Relaxed structures from a DFT study of these cases:
- a 2-atom Cu cluster on α-cristobalite SiO2(101) with 4.9 Cl per nm²
- a single Cu adatom on α-cristobalite SiO2(101) with 4.9 Cl per nm²
- a 3-atom Cu cluster on α-cristobalite SiO2(101) with 4.9 Cl per nm²
- a 4-atom Cu cluster on α-cristobalite SiO2(101) with 4.9 Cl per nm²
- a 5-atom Cu cluster on α-cristobalite SiO2(101) with 4.9 Cl per nm²
- a 6-atom Cu cluster on α-cristobalite SiO2(101) with 4.9 Cl per nm²

They can include metastable forms and reference structures, such as a clean host or a free molecule. Learned potentials proposed many of the starting structures, and made any amorphous part.

A slab (Cl8Cu4H8O56Si32), relaxed in r2SCAN+rVV10 with the first 40 atoms held:
108
Lattice="12.8567 0 0 -2.0524 12.6918 0 0 0 27.2" pbc="T T F"
H 7.08 2.814 2
H 3.353 5.987 2
H -0.375 9.16 2
H 8.755 12.333 2
H 1.73 0.184 2.474
H 10.859 3.357 2.474
H 7.132 6.53 2.474
H 3.405 9.703 2.474
O 5.86 1.102 3.332
O 2.133 4.275 3.332
O 11.262 7.448 3.332
O 7.535 10.621 3.332
Si 6.589 2.542 3.355
Si 2.862 5.715 3.355
Si -0.866 8.888 3.355
Si 8.264 12.061 3.355
Si 2.254 0.294 3.843
O 9.267 0.518 3.774
Si 11.383 3.467 3.843
O 5.539 3.691 3.774
Si 7.656 6.64 3.843
O 1.812 6.864 3.774
Si 3.929 9.813 3.843
O 10.941 10.037 3.774
O 0 2.816 3.898
O 9.129 5.989 3.898
O 5.402 9.162 3.898
O 1.675 12.335 3.898
Si 5.232 0.017 4.345
O 2.383 1.84 4.29
Si 1.505 3.19 4.345
O 11.512 5.013 4.29
Si 10.634 6.363 4.345
O 7.785 8.186 4.29
Si 6.907 9.536 4.345
O 4.058 11.359 4.29
O 7.806 2.578 4.414
O 4.078 5.75 4.414
O 0.351 8.923 4.414
O 9.48 12.096 4.414
Si 9.103 1.717 4.844
Si 5.376 4.892 4.842
Si 1.652 8.065 4.846
Si 10.777 11.237 4.843
O 10.407 2.674 4.868
O 6.681 5.847 4.868
O 2.954 9.023 4.866
O -0.775 12.193 4.867
O 5.254 0.647 5.836
O 1.523 3.822 5.836
O 10.662 6.99 5.837
O 6.943 10.166 5.837
O 8.902 1.101 6.32
O 5.167 4.292 6.323
O 1.485 7.459 6.33
O 10.575 10.623 6.319
Si 4.762 0.349 7.346
O 0.309 2.066 7.338
Si 1.03 3.51 7.341
O 9.438 5.25 7.348
Si 10.149 6.699 7.338
O 5.746 8.409 7.338
Si 6.45 9.868 7.345
O 2 11.59 7.354
O 11.039 0.575 7.796
Si 9.565 1.238 7.788
O 3.698 1.469 7.813
O 7.321 3.752 7.765
Si 5.845 4.406 7.786
O -0.039 4.627 7.822
Si 2.119 7.606 7.814
O 9.101 7.836 7.792
O -0.138 10.104 7.783
Si -1.612 10.761 7.784
O 5.389 10.993 7.807
O 3.602 6.965 7.864
O 9.718 2.793 8.202
O 5.989 5.954 8.233
O 2.252 9.155 8.24
O -1.467 12.313 8.207
Si 12.528 0.942 8.302
Si 8.801 4.113 8.296
Si 5.11 7.294 8.314
Si 1.34 10.478 8.319
O 6.019 0.411 8.356
O 2.282 3.562 8.356
O 11.391 6.746 8.37
O 7.69 9.928 8.379
O 8.617 0.462 8.83
Si 3.568 2.719 8.836
O 4.92 3.59 8.814
Si -0.179 5.891 8.814
O 1.135 6.8 8.795
Si 8.976 9.066 8.84
O 10.298 9.983 8.825
Si 5.239 12.235 8.838
Cl 12.484 1.607 10.212
Cl 8.726 4.755 10.212
Cl 5.228 8.082 10.21
Cl 1.251 11.172 10.216
Cl 3.326 2.038 10.736
Cl -0.502 5.252 10.74
Cl 8.743 8.398 10.725
Cl 4.949 11.592 10.724
Cu 3.338 4.664 11.239
Cu 3.546 6.984 11.299
Cu 1.506 6.106 11.584
Cu 1.773 8.403 11.923

A slab (Cl8Cu4H8O56Si32), relaxed in r2SCAN+rVV10 with the first 40 atoms held:
108
Lattice="12.8567 0 0 -2.0524 12.6918 0 0 0 27.2" pbc="T T F"
H 7.08 2.814 2
H 3.353 5.987 2
H -0.375 9.16 2
H 8.755 12.333 2
H 1.73 0.184 2.474
H 10.859 3.357 2.474
H 7.132 6.53 2.474
H 3.405 9.703 2.474
O 5.86 1.102 3.332
O 2.133 4.275 3.332
O 11.262 7.448 3.332
O 7.535 10.621 3.332
Si 6.589 2.542 3.355
Si 2.862 5.715 3.355
Si -0.866 8.888 3.355
Si 8.264 12.061 3.355
Si 2.254 0.294 3.843
O 9.267 0.518 3.774
Si 11.383 3.467 3.843
O 5.539 3.691 3.774
Si 7.656 6.64 3.843
O 1.812 6.864 3.774
Si 3.929 9.813 3.843
O 10.941 10.037 3.774
O 0 2.816 3.898
O 9.129 5.989 3.898
O 5.402 9.162 3.898
O 1.675 12.335 3.898
Si 5.232 0.017 4.345
O 2.383 1.84 4.29
Si 1.505 3.19 4.345
O 11.512 5.013 4.29
Si 10.634 6.363 4.345
O 7.785 8.186 4.29
Si 6.907 9.536 4.345
O 4.058 11.359 4.29
O 7.806 2.578 4.414
O 4.078 5.75 4.414
O 0.351 8.923 4.414
O 9.48 12.096 4.414
Si 9.103 1.718 4.843
Si 5.378 4.893 4.845
Si 1.651 8.066 4.839
Si 10.777 11.237 4.843
O 10.407 2.673 4.865
O 6.68 5.851 4.864
O 2.953 9.021 4.866
O -0.775 12.192 4.866
O 5.258 0.646 5.835
O 1.529 3.81 5.843
O 10.671 6.992 5.836
O 6.926 10.157 5.84
O 8.902 1.098 6.316
O 5.193 4.301 6.33
O 1.461 7.453 6.315
O 10.572 10.628 6.32
Si 4.752 0.357 7.339
O 0.26 2.088 7.334
Si 1.014 3.514 7.344
O 9.406 5.272 7.326
Si 10.139 6.708 7.334
O 5.713 8.441 7.387
Si 6.435 9.889 7.353
O 1.981 11.605 7.352
O 11.02 0.573 7.816
Si 9.555 1.255 7.786
O 3.675 1.473 7.783
O 7.314 3.777 7.838
Si 5.836 4.423 7.811
O -0.015 4.672 7.807
O 3.575 6.953 7.823
Si 2.105 7.619 7.786
O 9.104 7.863 7.772
O -0.147 10.114 7.787
Si -1.623 10.772 7.787
O 5.389 11.033 7.802
O 9.723 2.814 8.167
O 5.96 5.976 8.248
O 2.264 9.169 8.194
O -1.478 12.328 8.2
Si 12.51 0.952 8.306
Si 8.814 4.136 8.309
Si 5.063 7.304 8.325
Si 1.338 10.479 8.305
O 5.993 0.424 8.365
O 2.242 3.527 8.389
O 11.365 6.737 8.386
O 7.687 9.953 8.369
O 8.591 0.509 8.833
Si 3.551 2.703 8.827
O 4.877 3.594 8.792
Si -0.178 5.918 8.819
O 1.104 6.883 8.807
Si 8.963 9.079 8.833
O 10.289 9.996 8.832
Si 5.227 12.266 8.841
Cl 12.491 1.618 10.215
Cl 8.854 4.778 10.221
Cl 5.053 8.066 10.235
Cl 1.271 11.096 10.227
Cl 3.372 1.902 10.71
Cl 8.689 8.391 10.703
Cl 4.957 11.614 10.726
Cl -0.375 5.295 10.751
Cu 2.087 5.461 11.08
Cu 4.325 6.155 11.268
Cu 3.858 3.991 11.574
Cu 6.031 4.713 12.048

A slab (Cl8Cu4H8O56Si32), relaxed in r2SCAN+rVV10 with the first 40 atoms held:
108
Lattice="12.8567 0 0 -2.0524 12.6918 0 0 0 27.2" pbc="T T F"
H 7.08 2.814 2
H 3.353 5.987 2
H -0.375 9.16 2
H 8.755 12.333 2
H 1.73 0.184 2.474
H 10.859 3.357 2.474
H 7.132 6.53 2.474
H 3.405 9.703 2.474
O 5.86 1.102 3.332
O 2.133 4.275 3.332
O 11.262 7.448 3.332
O 7.535 10.621 3.332
Si 6.589 2.542 3.355
Si 2.862 5.715 3.355
Si -0.866 8.888 3.355
Si 8.264 12.061 3.355
Si 2.254 0.294 3.843
O 9.267 0.518 3.774
Si 11.383 3.467 3.843
O 5.539 3.691 3.774
Si 7.656 6.64 3.843
O 1.812 6.864 3.774
Si 3.929 9.813 3.843
O 10.941 10.037 3.774
O 0 2.816 3.898
O 9.129 5.989 3.898
O 5.402 9.162 3.898
O 1.675 12.335 3.898
Si 5.232 0.017 4.345
O 2.383 1.84 4.29
Si 1.505 3.19 4.345
O 11.512 5.013 4.29
Si 10.634 6.363 4.345
O 7.785 8.186 4.29
Si 6.907 9.536 4.345
O 4.058 11.359 4.29
O 7.806 2.578 4.414
O 4.078 5.75 4.414
O 0.351 8.923 4.414
O 9.48 12.096 4.414
Si 9.104 1.718 4.845
Si 5.375 4.892 4.842
Si 1.648 8.064 4.845
Si 10.778 11.237 4.844
O 10.407 2.675 4.867
O 6.679 5.848 4.868
O 2.953 9.02 4.867
O -0.774 12.193 4.866
O 5.268 0.646 5.835
O 1.536 3.823 5.833
O 10.664 6.997 5.832
O 6.937 10.162 5.837
O 8.912 1.113 6.327
O 5.174 4.289 6.326
O 1.451 7.458 6.325
O 10.58 10.633 6.326
Si 4.771 0.384 7.347
Si 1.033 3.57 7.346
Si 10.175 6.747 7.349
O 0.306 2.131 7.388
O 9.449 5.306 7.399
O 5.715 8.473 7.406
Si 6.446 9.915 7.353
O 1.988 11.639 7.39
O 11.048 0.612 7.813
Si 9.577 1.278 7.793
O 3.721 1.535 7.776
O 7.332 3.79 7.774
Si 5.857 4.441 7.783
O 0 4.727 7.78
O 3.587 6.958 7.796
Si 2.109 7.619 7.793
O 9.128 7.901 7.774
O -0.136 10.131 7.796
Si -1.609 10.798 7.789
O 5.4 11.067 7.781
O 9.731 2.835 8.19
O 5.992 5.998 8.198
O 2.272 9.176 8.191
O -1.452 12.355 8.186
Si 12.536 0.979 8.327
Si 8.811 4.151 8.321
Si 5.072 7.311 8.31
Si 1.349 10.489 8.32
O 6.015 0.458 8.373
O 2.295 3.629 8.358
O 11.426 6.822 8.363
O 7.694 9.983 8.373
O 8.617 0.522 8.844
Si 3.581 2.775 8.802
O 4.921 3.657 8.834
Si -0.162 5.942 8.843
O 1.157 6.869 8.846
Si 8.978 9.116 8.833
O 10.296 10.043 8.846
Si 5.248 12.287 8.835
Cl 8.711 4.743 10.249
Cl 1.282 11.095 10.249
Cl 12.502 1.594 10.252
Cl 5.006 7.919 10.26
Cl 3.292 2.004 10.685
Cl -0.469 5.244 10.701
Cl 8.698 8.421 10.703
Cl 4.972 11.595 10.707
Cu 3.545 6.048 11.256
Cu 2.715 3.882 11.766
Cu 2.063 5.61 12.999
Cu 1.248 3.54 13.614

A slab (Cl8Cu4H8O56Si32), relaxed in r2SCAN+rVV10 with the first 40 atoms held:
108
Lattice="12.8567 0 0 -2.0524 12.6918 0 0 0 27.2" pbc="T T F"
H 7.08 2.814 2
H 3.353 5.987 2
H -0.375 9.16 2
H 8.755 12.333 2
H 1.73 0.184 2.474
H 10.859 3.357 2.474
H 7.132 6.53 2.474
H 3.405 9.703 2.474
O 5.86 1.102 3.332
O 2.133 4.275 3.332
O 11.262 7.448 3.332
O 7.535 10.621 3.332
Si 6.589 2.542 3.355
Si 2.862 5.715 3.355
Si -0.866 8.888 3.355
Si 8.264 12.061 3.355
Si 2.254 0.294 3.843
O 9.267 0.518 3.774
Si 11.383 3.467 3.843
O 5.539 3.691 3.774
Si 7.656 6.64 3.843
O 1.812 6.864 3.774
Si 3.929 9.813 3.843
O 10.941 10.037 3.774
O 0 2.816 3.898
O 9.129 5.989 3.898
O 5.402 9.162 3.898
O 1.675 12.335 3.898
Si 5.232 0.017 4.345
O 2.383 1.84 4.29
Si 1.505 3.19 4.345
O 11.512 5.013 4.29
Si 10.634 6.363 4.345
O 7.785 8.186 4.29
Si 6.907 9.536 4.345
O 4.058 11.359 4.29
O 7.806 2.578 4.414
O 4.078 5.75 4.414
O 0.351 8.923 4.414
O 9.48 12.096 4.414
Si 9.103 1.719 4.844
Si 5.376 4.891 4.845
Si 1.648 8.063 4.845
Si 10.778 11.238 4.841
O 10.408 2.674 4.867
O 6.679 5.848 4.867
O 2.952 9.021 4.867
O -0.774 12.192 4.867
O 5.261 0.643 5.837
O 1.545 3.816 5.834
O 10.669 6.994 5.836
O 6.936 10.168 5.834
O 8.903 1.116 6.326
O 5.183 4.284 6.326
O 1.445 7.465 6.328
O 10.58 10.631 6.322
Si 1.036 3.58 7.346
Si 6.421 9.916 7.342
Si 4.763 0.402 7.353
O 0.295 2.147 7.405
O 9.427 5.304 7.384
Si 10.176 6.732 7.351
O 5.692 8.478 7.383
O 1.978 11.653 7.407
O 0 4.748 7.742
O 11.043 0.615 7.798
Si 9.57 1.28 7.79
O 3.721 1.557 7.776
O 7.316 3.788 7.818
Si 5.844 4.452 7.793
O 3.583 6.956 7.798
Si 2.108 7.615 7.796
O 9.138 7.898 7.782
O -0.147 10.136 7.809
Si -1.614 10.813 7.785
O 5.387 11.075 7.771
O 9.721 2.837 8.193
O 5.995 6.013 8.184
O 2.262 9.176 8.196
O -1.45 12.369 8.172
Si 12.526 0.984 8.326
Si 8.805 4.155 8.329
Si 5.067 7.322 8.316
Si 1.343 10.488 8.315
O 6.012 0.469 8.375
O 2.284 3.644 8.37
O 11.412 6.796 8.383
O 7.668 9.973 8.371
O 8.617 0.519 8.842
Si 3.564 2.777 8.832
O 4.885 3.7 8.846
Si -0.157 5.932 8.842
Si 8.972 9.135 8.801
O 10.267 10.08 8.838
Si 5.242 12.292 8.831
O 1.165 6.855 8.851
Cl 5.01 7.931 10.243
Cl 12.455 1.545 10.264
Cl 8.769 4.781 10.251
Cl 1.279 11.103 10.263
Cl 3.287 2.079 10.702
Cl -0.416 5.141 10.67
Cl 8.653 8.444 10.712
Cl 4.967 11.594 10.701
Cu -0.166 9.187 11.201
Cu 10.641 8.072 11.682
Cu -0.42 7.642 12.92
Cu 10.471 6.616 13.563

A slab (Cl8Cu4H8O56Si32), relaxed in r2SCAN+rVV10 with the first 40 atoms held:
108
Lattice="12.8567 0 0 -2.0524 12.6918 0 0 0 27.2" pbc="T T F"
H 7.08 2.814 2
H 3.353 5.987 2
H -0.375 9.16 2
H 8.755 12.333 2
H 1.73 0.184 2.474
H 10.859 3.357 2.474
H 7.132 6.53 2.474
H 3.405 9.703 2.474
O 5.86 1.102 3.332
O 2.133 4.275 3.332
O 11.262 7.448 3.332
O 7.535 10.621 3.332
Si 6.589 2.542 3.355
Si 2.862 5.715 3.355
Si -0.866 8.888 3.355
Si 8.264 12.061 3.355
Si 2.254 0.294 3.843
O 9.267 0.518 3.774
Si 11.383 3.467 3.843
O 5.539 3.691 3.774
Si 7.656 6.64 3.843
O 1.812 6.864 3.774
Si 3.929 9.813 3.843
O 10.941 10.037 3.774
O 0 2.816 3.898
O 9.129 5.989 3.898
O 5.402 9.162 3.898
O 1.675 12.335 3.898
Si 5.232 0.017 4.345
O 2.383 1.84 4.29
Si 1.505 3.19 4.345
O 11.512 5.013 4.29
Si 10.634 6.363 4.345
O 7.785 8.186 4.29
Si 6.907 9.536 4.345
O 4.058 11.359 4.29
O 7.806 2.578 4.414
O 4.078 5.75 4.414
O 0.351 8.923 4.414
O 9.48 12.096 4.414
Si 9.103 1.718 4.843
Si 5.378 4.893 4.845
Si 1.651 8.066 4.839
Si 10.777 11.237 4.843
O 10.407 2.673 4.865
O 6.68 5.85 4.865
O 2.953 9.022 4.865
O -0.775 12.192 4.866
O 5.259 0.645 5.835
O 1.529 3.811 5.843
O 10.669 6.992 5.836
O 6.926 10.158 5.839
O 8.902 1.099 6.316
O 5.194 4.301 6.33
O 1.461 7.453 6.316
O 10.572 10.628 6.32
Si 4.752 0.356 7.339
O 0.262 2.087 7.335
Si 1.014 3.514 7.344
O 9.412 5.27 7.328
Si 10.141 6.708 7.334
O 5.713 8.439 7.383
Si 6.434 9.888 7.352
O 1.981 11.604 7.354
O 11.021 0.574 7.817
Si 9.555 1.254 7.787
O 3.677 1.475 7.782
O 7.315 3.777 7.833
Si 5.838 4.424 7.81
O -0.016 4.671 7.807
O 3.576 6.955 7.824
Si 2.105 7.617 7.787
O 9.103 7.86 7.774
O -0.148 10.112 7.788
Si -1.623 10.771 7.787
O 5.387 11.029 7.803
O 9.722 2.812 8.172
O 5.963 5.977 8.247
O 2.263 9.167 8.196
O -1.478 12.326 8.2
Si 12.511 0.952 8.306
Si 8.814 4.136 8.309
Si 5.065 7.304 8.325
Si 1.337 10.478 8.307
O 5.993 0.423 8.365
O 2.243 3.529 8.39
O 11.371 6.741 8.382
O 7.685 9.95 8.37
O 8.591 0.505 8.833
Si 3.552 2.705 8.826
O 4.88 3.594 8.792
Si -0.177 5.917 8.82
O 1.108 6.878 8.809
Si 8.963 9.078 8.833
O 10.287 9.996 8.831
Si 5.227 12.264 8.841
Cl 12.492 1.617 10.216
Cl 8.846 4.779 10.22
Cl 5.059 8.069 10.234
Cl 1.271 11.095 10.229
Cl 3.376 1.901 10.709
Cl -0.384 5.294 10.748
Cl 8.69 8.392 10.705
Cl 4.955 11.613 10.727
Cu 2.116 5.462 11.075
Cu 4.349 6.154 11.283
Cu 3.874 3.986 11.571
Cu 6.041 4.707 12.066

A slab (Cl8Cu4H8O56Si32), relaxed in r2SCAN+rVV10 with the first 40 atoms held:
108
Lattice="12.8567 0 0 -2.0524 12.6918 0 0 0 27.2" pbc="T T F"
H 7.08 2.814 2
H 3.353 5.987 2
H -0.375 9.16 2
H 8.755 12.333 2
H 1.73 0.184 2.474
H 10.859 3.357 2.474
H 7.132 6.53 2.474
H 3.405 9.703 2.474
O 5.86 1.102 3.332
O 2.133 4.275 3.332
O 11.262 7.448 3.332
O 7.535 10.621 3.332
Si 6.589 2.542 3.355
Si 2.862 5.715 3.355
Si -0.866 8.888 3.355
Si 8.264 12.061 3.355
Si 2.254 0.294 3.843
O 9.267 0.518 3.774
Si 11.383 3.467 3.843
O 5.539 3.691 3.774
Si 7.656 6.64 3.843
O 1.812 6.864 3.774
Si 3.929 9.813 3.843
O 10.941 10.037 3.774
O 0 2.816 3.898
O 9.129 5.989 3.898
O 5.402 9.162 3.898
O 1.675 12.335 3.898
Si 5.232 0.017 4.345
O 2.383 1.84 4.29
Si 1.505 3.19 4.345
O 11.512 5.013 4.29
Si 10.634 6.363 4.345
O 7.785 8.186 4.29
Si 6.907 9.536 4.345
O 4.058 11.359 4.29
O 7.806 2.578 4.414
O 4.078 5.75 4.414
O 0.351 8.923 4.414
O 9.48 12.096 4.414
Si 9.103 1.718 4.842
Si 5.379 4.893 4.844
Si 1.651 8.066 4.84
Si 10.778 11.238 4.842
O 10.406 2.674 4.864
O 6.679 5.851 4.864
O 2.953 9.022 4.865
O -0.775 12.193 4.865
O 5.257 0.644 5.835
O 1.53 3.81 5.843
O 10.668 6.992 5.835
O 6.927 10.158 5.839
O 8.903 1.1 6.316
O 5.194 4.302 6.329
O 1.462 7.455 6.317
O 10.574 10.629 6.319
Si 4.752 0.358 7.339
O 0.261 2.091 7.338
Si 1.015 3.517 7.345
O 9.414 5.272 7.332
Si 10.142 6.71 7.334
O 5.712 8.441 7.381
Si 6.434 9.888 7.351
O 1.979 11.607 7.357
O 11.021 0.576 7.817
Si 9.556 1.256 7.786
O 3.679 1.477 7.782
O 7.316 3.781 7.833
Si 5.839 4.427 7.809
O -0.013 4.676 7.804
O 3.576 6.958 7.828
Si 2.105 7.619 7.789
O 9.105 7.864 7.773
O -0.149 10.115 7.79
Si -1.623 10.775 7.787
O 5.388 11.031 7.802
O 9.721 2.814 8.172
O 5.962 5.979 8.246
O 2.261 9.169 8.197
O -1.478 12.33 8.198
Si 12.511 0.954 8.308
Si 8.815 4.138 8.311
Si 5.066 7.307 8.325
Si 1.336 10.48 8.31
O 5.995 0.424 8.363
O 2.244 3.531 8.389
O 11.374 6.747 8.378
O 7.684 9.949 8.37
O 8.592 0.506 8.831
Si 3.553 2.708 8.825
O 4.881 3.597 8.791
Si -0.178 5.919 8.819
O 1.109 6.879 8.81
Si 8.963 9.08 8.833
O 10.285 10.001 8.83
Si 5.228 12.265 8.84
Cl 12.492 1.615 10.219
Cl 8.846 4.777 10.223
Cl 5.069 8.071 10.234
Cl 1.268 11.096 10.232
Cl 3.379 1.907 10.709
Cl -0.392 5.293 10.743
Cl 8.694 8.393 10.704
Cl 4.956 11.614 10.725
Cu 2.139 5.476 11.089
Cu 4.375 6.154 11.28
Cu 3.89 3.988 11.568
Cu 6.063 4.698 12.049

A slab (Cl8Cu4H8O56Si32), relaxed in r2SCAN+rVV10 with the first 40 atoms held:
108
Lattice="12.8567 0 0 -2.0524 12.6918 0 0 0 27.2" pbc="T T F"
H 7.08 2.814 2
H 3.353 5.987 2
H -0.375 9.16 2
H 8.755 12.333 2
H 1.73 0.184 2.474
H 10.859 3.357 2.474
H 7.132 6.53 2.474
H 3.405 9.703 2.474
O 5.86 1.102 3.332
O 2.133 4.275 3.332
O 11.262 7.448 3.332
O 7.535 10.621 3.332
Si 6.589 2.542 3.355
Si 2.862 5.715 3.355
Si -0.866 8.888 3.355
Si 8.264 12.061 3.355
Si 2.254 0.294 3.843
O 9.267 0.518 3.774
Si 11.383 3.467 3.843
O 5.539 3.691 3.774
Si 7.656 6.64 3.843
O 1.812 6.864 3.774
Si 3.929 9.813 3.843
O 10.941 10.037 3.774
O 0 2.816 3.898
O 9.129 5.989 3.898
O 5.402 9.162 3.898
O 1.675 12.335 3.898
Si 5.232 0.017 4.345
O 2.383 1.84 4.29
Si 1.505 3.19 4.345
O 11.512 5.013 4.29
Si 10.634 6.363 4.345
O 7.785 8.186 4.29
Si 6.907 9.536 4.345
O 4.058 11.359 4.29
O 7.806 2.578 4.414
O 4.078 5.75 4.414
O 0.351 8.923 4.414
O 9.48 12.096 4.414
Si 9.104 1.719 4.844
Si 5.376 4.892 4.841
Si 1.649 8.065 4.843
Si 10.778 11.238 4.843
O 10.407 2.675 4.864
O 6.679 5.848 4.865
O 2.953 9.02 4.864
O -0.775 12.193 4.864
O 5.267 0.644 5.835
O 1.536 3.821 5.834
O 10.662 6.996 5.831
O 6.936 10.158 5.837
O 8.916 1.116 6.327
O 5.176 4.29 6.323
O 1.454 7.461 6.324
O 10.582 10.636 6.325
Si 4.773 0.383 7.347
Si 1.036 3.566 7.346
Si 10.177 6.747 7.348
O 0.305 2.129 7.385
O 9.452 5.307 7.402
O 5.719 8.475 7.415
Si 6.45 9.914 7.354
O 1.992 11.638 7.392
O 11.048 0.618 7.816
Si 9.576 1.28 7.794
O 3.723 1.532 7.777
O 7.334 3.795 7.768
Si 5.858 4.439 7.779
O 0.006 4.724 7.785
O 3.589 6.965 7.794
Si 2.109 7.621 7.792
O 9.132 7.9 7.775
O -0.135 10.138 7.794
Si -1.608 10.8 7.789
O 5.408 11.069 7.779
O 9.728 2.837 8.191
O 5.988 5.995 8.197
O 2.268 9.177 8.193
O -1.457 12.356 8.188
Si 12.536 0.982 8.329
Si 8.81 4.153 8.321
Si 5.073 7.31 8.312
Si 1.349 10.491 8.322
O 6.019 0.456 8.369
O 2.298 3.62 8.358
O 11.433 6.822 8.354
O 7.702 9.984 8.368
O 8.617 0.524 8.842
Si 3.584 2.771 8.805
O 4.926 3.649 8.828
Si -0.159 5.942 8.841
O 1.159 6.867 8.842
Si 8.981 9.116 8.833
O 10.3 10.04 8.843
Si 5.251 12.287 8.834
Cl 8.704 4.743 10.248
Cl 1.281 11.094 10.25
Cl 12.508 1.601 10.251
Cl 5.01 7.912 10.264
Cl 3.307 1.998 10.686
Cl -0.473 5.256 10.702
Cl 8.699 8.424 10.702
Cl 4.975 11.592 10.704
Cu 3.614 6.039 11.173
Cu 2.78 3.894 11.738
Cu 2.076 5.659 12.885
Cu 1.308 3.604 13.592

A slab (Cl8Cu4H8O56Si32), relaxed in r2SCAN+rVV10 with the first 40 atoms held:
108
Lattice="12.8567 0 0 -2.0524 12.6918 0 0 0 27.2" pbc="T T F"
H 7.08 2.814 2
H 3.353 5.987 2
H -0.375 9.16 2
H 8.755 12.333 2
H 1.73 0.184 2.474
H 10.859 3.357 2.474
H 7.132 6.53 2.474
H 3.405 9.703 2.474
O 5.86 1.102 3.332
O 2.133 4.275 3.332
O 11.262 7.448 3.332
O 7.535 10.621 3.332
Si 6.589 2.542 3.355
Si 2.862 5.715 3.355
Si -0.866 8.888 3.355
Si 8.264 12.061 3.355
Si 2.254 0.294 3.843
O 9.267 0.518 3.774
Si 11.383 3.467 3.843
O 5.539 3.691 3.774
Si 7.656 6.64 3.843
O 1.812 6.864 3.774
Si 3.929 9.813 3.843
O 10.941 10.037 3.774
O 0 2.816 3.898
O 9.129 5.989 3.898
O 5.402 9.162 3.898
O 1.675 12.335 3.898
Si 5.232 0.017 4.345
O 2.383 1.84 4.29
Si 1.505 3.19 4.345
O 11.512 5.013 4.29
Si 10.634 6.363 4.345
O 7.785 8.186 4.29
Si 6.907 9.536 4.345
O 4.058 11.359 4.29
O 7.806 2.578 4.414
O 4.078 5.75 4.414
O 0.351 8.923 4.414
O 9.48 12.096 4.414
Si 9.104 1.719 4.843
Si 5.376 4.892 4.844
Si 1.649 8.064 4.844
Si 10.778 11.239 4.839
O 10.407 2.674 4.864
O 6.679 5.849 4.864
O 2.952 9.021 4.865
O -0.774 12.192 4.865
O 5.258 0.639 5.837
O 1.547 3.813 5.833
O 10.666 6.992 5.837
O 6.937 10.168 5.834
O 8.905 1.119 6.325
O 5.187 4.287 6.326
O 1.448 7.468 6.327
O 10.578 10.632 6.318
Si 1.038 3.58 7.345
Si 6.422 9.916 7.34
Si 4.766 0.405 7.354
O 0.295 2.15 7.408
O 9.425 5.305 7.384
Si 10.178 6.73 7.353
O 5.69 8.481 7.379
O 1.98 11.659 7.424
O 0.004 4.75 7.736
O 11.043 0.621 7.796
Si 9.57 1.283 7.79
O 3.727 1.564 7.775
O 7.314 3.794 7.823
Si 5.843 4.456 7.794
O 3.583 6.963 7.8
Si 2.107 7.617 7.796
O 9.143 7.897 7.792
O -0.149 10.142 7.798
Si -1.616 10.817 7.779
O 5.39 11.076 7.771
O 9.716 2.838 8.195
O 5.992 6.017 8.183
O 2.256 9.178 8.198
O -1.451 12.372 8.165
Si 12.526 0.986 8.325
Si 8.803 4.159 8.333
Si 5.067 7.327 8.315
Si 1.337 10.489 8.316
O 6.019 0.474 8.368
O 2.285 3.644 8.369
O 11.415 6.788 8.383
O 7.668 9.969 8.369
O 8.62 0.516 8.841
Si 3.565 2.78 8.832
O 4.882 3.707 8.845
Si -0.153 5.929 8.84
O 1.166 6.853 8.847
Si 8.974 9.137 8.804
O 10.265 10.087 8.831
Si 5.244 12.294 8.829
Cl 5.016 7.937 10.241
Cl 12.456 1.535 10.265
Cl 8.774 4.788 10.252
Cl 1.254 11.093 10.269
Cl 3.29 2.079 10.699
Cl -0.401 5.131 10.666
Cl 8.662 8.464 10.72
Cl 4.959 11.598 10.697
Cu -0.167 9.222 11.147
Cu 10.644 8.121 11.68
Cu -0.37 7.612 12.81
Cu 10.521 6.661 13.556
